Relaxed structures: I-4 Ni3P(110) on Pm-3m NdHg(110)

3 cells of Ni3P(110) on 4 of NdHg(110), with [1-11] along [1-11]; the film is strained by +1.6% and −0.8% in the plane and −0.3% along its normal. The learned potential PET-MAD placed the film on the substrate, for up to three pairs of terminations. DFT then relaxed up to 6 Å on each side of the interface, with the rest of the substrate held and the rest of the film rigid, and the same atoms of each slab alone.

The interface (20 Hg, 20 Nd, 72 Ni and 24 P atoms), relaxed in r2SCAN+rVV10:
136
Lattice="3.8 5.3741 0 -11.4001 5.3741 0 0 0 38.4" pbc="T T F"
Nd -7.604 5.356 6.99
Nd -3.804 5.356 6.99
Nd -0.004 5.356 6.99
Nd -7.604 10.73 6.99
Hg -1.904 2.67 7.235
Hg -9.504 8.044 7.235
Hg -5.704 8.044 7.235
Hg -1.904 8.044 7.235
Hg -9.491 5.372 9.686
Hg -5.691 5.372 9.686
Hg -1.891 5.372 9.686
Hg 1.909 5.372 9.686
Nd -3.799 2.682 9.97
Nd 0.001 2.682 9.97
Nd -7.599 8.056 9.97
Nd -3.799 8.056 9.97
Nd 0 0 12.695
Hg -5.7 2.687 12.695
Hg -1.9 2.687 12.695
Hg 1.9 2.687 12.695
Nd -7.6 5.374 12.695
Nd -3.8 5.374 12.695
Nd 0 5.374 12.695
Hg -5.7 8.061 12.695
Nd -3.751 2.62 15.331
Hg -9.689 5.377 15.31
Nd -4.051 8.145 15.333
Hg -5.704 5.281 15.353
Hg 2.135 5.551 15.387
Nd 0.149 3.075 15.509
Hg -2.031 5.464 15.516
Nd -7.803 7.855 15.618
Hg -2.122 7.873 17.662
Hg -1.739 2.924 17.894
Nd -11.239 5.543 18.057
Hg -5.872 7.932 18.088
Nd -3.981 5.133 18.159
Hg 1.826 3.083 18.52
Nd -7.49 4.989 18.515
Nd 0.027 5.966 18.558
Ni -0.805 2.269 20.284
Ni -5.762 2.886 20.271
Ni -5.861 9.571 20.348
Ni -3.194 6.073 20.468
Ni -8.362 6.433 20.535
Ni -3.267 3.084 20.597
Ni 0.575 4.465 20.63
Ni -5.779 6.733 20.566
P -1.575 4.453 20.744
Ni 3 4.877 20.68
P -10.479 6.289 20.791
P -4.079 8.139 20.752
P -4.925 4.705 21.096
P 1.382 6.434 21.236
P -7.457 8.269 21.21
Ni -0.844 6.414 21.528
Ni -7.123 4.652 21.561
Ni 1.735 2.768 21.694
Ni -0.446 1.238 22.506
Ni -2.971 4.793 22.48
Ni -5.491 8.396 22.476
Ni -0.677 3.663 22.656
Ni -9.523 5.479 22.657
Ni -3.161 7.32 22.656
Ni -5.059 3.324 22.884
Ni 1.264 5.067 23.013
Ni -5.322 5.832 23.024
Ni -7.582 6.868 22.972
Ni -2.849 2.224 23.068
Ni -7.875 9.395 23.105
Ni -1.206 6.138 23.935
Ni 1.319 2.54 24.016
Ni -7.53 4.346 23.95
P -2.03 4.062 24.284
P -10.896 5.835 24.296
P -4.547 7.637 24.276
P -5.538 4.44 24.789
Ni -3.592 5.604 24.846
P 0.769 6.238 24.844
P -8.071 8.01 24.843
Ni -1.072 2.016 24.854
Ni -6.103 9.166 24.852
Ni -3.837 3.003 25.214
Ni -0.012 4.227 25.218
Ni 2.497 4.786 25.242
Ni -8.862 6.003 25.215
Ni -6.339 6.558 25.21
Ni -2.531 7.815 25.211
Ni 0.4 0.62 26.543
Ni -2.133 4.202 26.543
Ni -4.666 7.785 26.543
Ni 1.782 2.784 26.6
Ni -7.085 4.575 26.6
Ni -0.752 6.367 26.6
Ni -2.122 1.27 26.916
P -0.378 2.718 26.945
P -9.245 4.51 26.945
Ni -4.655 4.853 26.916
P -2.911 6.301 26.945
Ni -7.189 8.436 26.916
P -3.703 2.845 27.482
P 2.631 4.636 27.482
P -6.236 6.427 27.482
Ni 0.383 4.561 27.807
Ni -8.484 6.352 27.807
Ni -2.15 8.143 27.807
Ni -1.701 3.002 28.707
Ni -4.234 6.585 28.707
Ni -6.767 10.168 28.707
Ni 0.539 1.9 28.833
Ni -1.994 5.482 28.833
Ni -4.528 9.065 28.833
Ni -6.365 5.064 29.134
Ni -0.032 6.855 29.134
Ni -8.898 8.646 29.134
Ni -4.109 4.01 29.206
Ni 2.224 5.801 29.206
Ni -6.642 7.592 29.206
Ni 0.101 4.415 30.204
Ni -8.765 6.206 30.204
Ni -2.432 7.998 30.204
P -0.723 2.406 30.661
P -3.256 5.988 30.661
P -5.789 9.571 30.661
Ni 0.14 0.296 30.979
Ni -2.393 3.879 30.979
Ni -4.926 7.462 30.979
P -4.22 2.703 31.09
P 2.114 4.495 31.09
P -6.753 6.286 31.09
Ni 1.346 2.51 31.197
Ni -7.521 4.302 31.197
Ni -1.188 6.093 31.197
Ni -2.465 1.266 31.263
Ni -4.998 4.849 31.263
Ni -7.531 8.432 31.263

The strained slab of I-4 Ni3P(110) alone (72 Ni and 24 P atoms), relaxed in r2SCAN+rVV10:
96
Lattice="3.8 5.3741 0 -11.4001 5.3741 0 0 0 24" pbc="T T F"
Ni -0.995 2.333 6.615
Ni -3.529 5.915 6.616
Ni -6.062 9.498 6.615
Ni 0.367 4.549 6.686
Ni -8.5 6.34 6.685
Ni -2.166 8.131 6.686
P -1.757 4.482 6.773
P -10.623 6.273 6.772
P -4.29 8.064 6.773
Ni -3.471 3.164 6.909
Ni 2.863 4.955 6.908
Ni -6.004 6.746 6.908
P -5.191 4.67 7.208
P 1.143 6.462 7.209
P -7.724 8.253 7.209
Ni 1.507 2.778 7.666
Ni -7.36 4.569 7.664
Ni -1.025 6.361 7.666
Ni -0.496 1.23 8.667
Ni -0.755 3.696 8.739
Ni -3.029 4.813 8.667
Ni -9.622 5.488 8.738
Ni -3.288 7.279 8.739
Ni -5.562 8.396 8.666
Ni -5.134 3.299 9.037
Ni 1.199 5.091 9.038
Ni -7.667 6.882 9.037
Ni -2.883 2.212 9.158
Ni -5.416 5.795 9.157
Ni -7.95 9.377 9.158
Ni 1.286 2.571 10.064
Ni -7.58 4.363 10.063
Ni -1.247 6.154 10.065
P -2.065 4.071 10.403
P -10.931 5.862 10.402
P -4.598 7.654 10.402
P -5.59 4.449 10.916
P 0.744 6.24 10.916
P -8.123 8.032 10.916
Ni -1.115 2.041 10.965
Ni -3.649 5.625 10.965
Ni -6.181 9.207 10.965
Ni -3.879 3.007 11.316
Ni -0.046 4.239 11.324
Ni 2.455 4.798 11.316
Ni -8.913 6.03 11.323
Ni -6.412 6.59 11.315
Ni -2.579 7.822 11.324
Ni 0.349 0.631 12.644
Ni -2.185 4.213 12.644
Ni -4.718 7.796 12.644
Ni 1.73 2.795 12.701
Ni -7.137 4.586 12.701
Ni -0.803 6.378 12.701
Ni -2.174 1.281 13.018
P -0.43 2.729 13.046
P -9.296 4.521 13.046
Ni -4.707 4.864 13.018
P -2.963 6.312 13.046
Ni -7.241 8.447 13.018
P -3.754 2.856 13.583
P 2.579 4.647 13.583
P -6.288 6.438 13.583
Ni 0.331 4.572 13.908
Ni -8.535 6.363 13.908
Ni -2.202 8.154 13.908
Ni -1.753 3.013 14.809
Ni -4.286 6.596 14.809
Ni -6.819 10.179 14.809
Ni 0.487 1.911 14.934
Ni -2.046 5.493 14.934
Ni -4.58 9.076 14.934
Ni -6.417 5.075 15.235
Ni -0.084 6.866 15.235
Ni -8.95 8.657 15.235
Ni -4.161 4.021 15.307
Ni 2.172 5.812 15.307
Ni -6.694 7.603 15.307
Ni 0.049 4.426 16.305
Ni -8.817 6.217 16.305
Ni -2.484 8.009 16.305
P -0.775 2.417 16.762
P -3.308 5.999 16.762
P -5.841 9.582 16.762
Ni 0.088 0.307 17.08
Ni -2.445 3.89 17.08
Ni -4.978 7.473 17.08
P -4.271 2.714 17.191
P 2.062 4.506 17.191
P -6.805 6.297 17.191
Ni 1.294 2.521 17.299
Ni -7.573 4.313 17.299
Ni -1.24 6.104 17.299
Ni -2.517 1.278 17.364
Ni -5.05 4.86 17.364
Ni -7.583 8.443 17.364
